Relaxed crystal structures

Y3AuO (Cmcm), relaxed in r2SCAN:
{"group": "Cmcm", "cell": {"a": 3.653, "b": 12.277, "c": 9.477}, "sites": [["Y", "4c", 0, 0.059, 0.25], ["Y", "8f", 0, 0.3724, 0.0592], ["Au", "4c", 0, 0.7516, 0.25], ["O", "4a", 0, 0, 0]]}

CaY6O6N2 (Fm-3m), relaxed in r2SCAN:
{"group": "Fm-3m", "cell": {"a": 9.561}, "sites": [["Ca", "4a", 0, 0, 0], ["Y", "24d", 0, 0.25, 0.25], ["N", "8c", 0.25, 0.25, 0.25], ["O", "24e", 0.2399, 0, 0]]}

Li3CaY12O12N4 (Im-3m), relaxed in r2SCAN:
{"group": "Im-3m", "cell": {"a": 9.501}, "sites": [["Ca", "2a", 0, 0, 0], ["Li", "6b", 0, 0.5, 0.5], ["Y", "24h", 0, 0.2521, 0.2521], ["N", "8c", 0.25, 0.25, 0.25], ["O", "12e", 0.2509, 0, 0], ["O", "12d", 0.25, 0, 0.5]]}

Y3S3Cl (Pm-3m), relaxed in r2SCAN:
{"group": "Pm-3m", "cell": {"a": 5.463}, "sites": [["Y", "3c", 0, 0.5, 0.5], ["Cl", "1b", 0.5, 0.5, 0.5], ["S", "3d", 0.5, 0, 0]]}

Li3Y13O10N6 (P4/mmm), relaxed in r2SCAN:
{"group": "P4/mmm", "cell": {"a": 4.768, "c": 19.057}, "sites": [["Y", "1a", 0, 0, 0], ["Y", "1c", 0.5, 0.5, 0], ["N", "2f", 0, 0.5, 0], ["Y", "4i", 0, 0.5, 0.127], ["O", "2g", 0, 0, 0.1276], ["N", "2h", 0.5, 0.5, 0.1302], ["Li", "2g", 0, 0, 0.2543], ["Y", "2h", 0.5, 0.5, 0.2522], ["O", "4i", 0, 0.5, 0.2533], ["Y", "4i", 0, 0.5, 0.3768], ["O", "2g", 0, 0, 0.3769], ["N", "2h", 0.5, 0.5, 0.3757], ["Li", "1b", 0, 0, 0.5], ["Y", "1d", 0.5, 0.5, 0.5], ["O", "2e", 0, 0.5, 0.5]]}

Li3Y13O10N6 (R-3m), relaxed in r2SCAN:
{"group": "R-3m", "cell": {"a": 3.409, "c": 128.915}, "sites": [["Li", "3a", 0, 0, 0], ["O", "6c", 0, 0, 0.3435], ["Y", "6c", 0, 0, 0.6858], ["N", "6c", 0, 0, 0.0304], ["Y", "6c", 0, 0, 0.3742], ["O", "6c", 0, 0, 0.7187], ["Y", "6c", 0, 0, 0.0631], ["N", "6c", 0, 0, 0.4068], ["Y", "6c", 0, 0, 0.7515], ["O", "6c", 0, 0, 0.0936], ["Li", "6c", 0, 0, 0.4375], ["O", "6c", 0, 0, 0.7807], ["Y", "6c", 0, 0, 0.1232], ["N", "6c", 0, 0, 0.4677], ["Y", "6c", 0, 0, 0.8114], ["O", "6c", 0, 0, 0.156], ["Y", "3b", 0, 0, 0.5]]}

Li3Y13O10N6 (R3m), relaxed in r2SCAN:
{"group": "R3m", "cell": {"a": 3.423, "c": 131.417}, "sites": [["O", "3a", 0, 0, 0], ["Y", "3a", 0, 0, 0.3411], ["N", "3a", 0, 0, 0.686], ["Y", "3a", 0, 0, 0.0293], ["O", "3a", 0, 0, 0.3734], ["Y", "3a", 0, 0, 0.7178], ["N", "3a", 0, 0, 0.0615], ["Y", "3a", 0, 0, 0.4054], ["O", "3a", 0, 0, 0.7483], ["Li", "3a", 0, 0, 0.0902], ["O", "3a", 0, 0, 0.1041], ["Y", "3a", 0, 0, 0.4453], ["N", "3a", 0, 0, 0.7902], ["Y", "3a", 0, 0, 0.1334], ["O", "3a", 0, 0, 0.4777], ["Y", "3a", 0, 0, 0.8216], ["O", "3a", 0, 0, 0.1653], ["Y", "3a", 0, 0, 0.5096], ["N", "3a", 0, 0, 0.8533], ["Y", "3a", 0, 0, 0.1972], ["O", "3a", 0, 0, 0.5402], ["Li", "3a", 0, 0, 0.8818], ["O", "3a", 0, 0, 0.8959], ["Y", "3a", 0, 0, 0.237], ["N", "3a", 0, 0, 0.5819], ["Y", "3a", 0, 0, 0.9252], ["O", "3a", 0, 0, 0.2693], ["Y", "3a", 0, 0, 0.6137], ["N", "3a", 0, 0, 0.9574], ["Y", "3a", 0, 0, 0.3013], ["O", "3a", 0, 0, 0.6442], ["Li", "3a", 0, 0, 0.986]]}
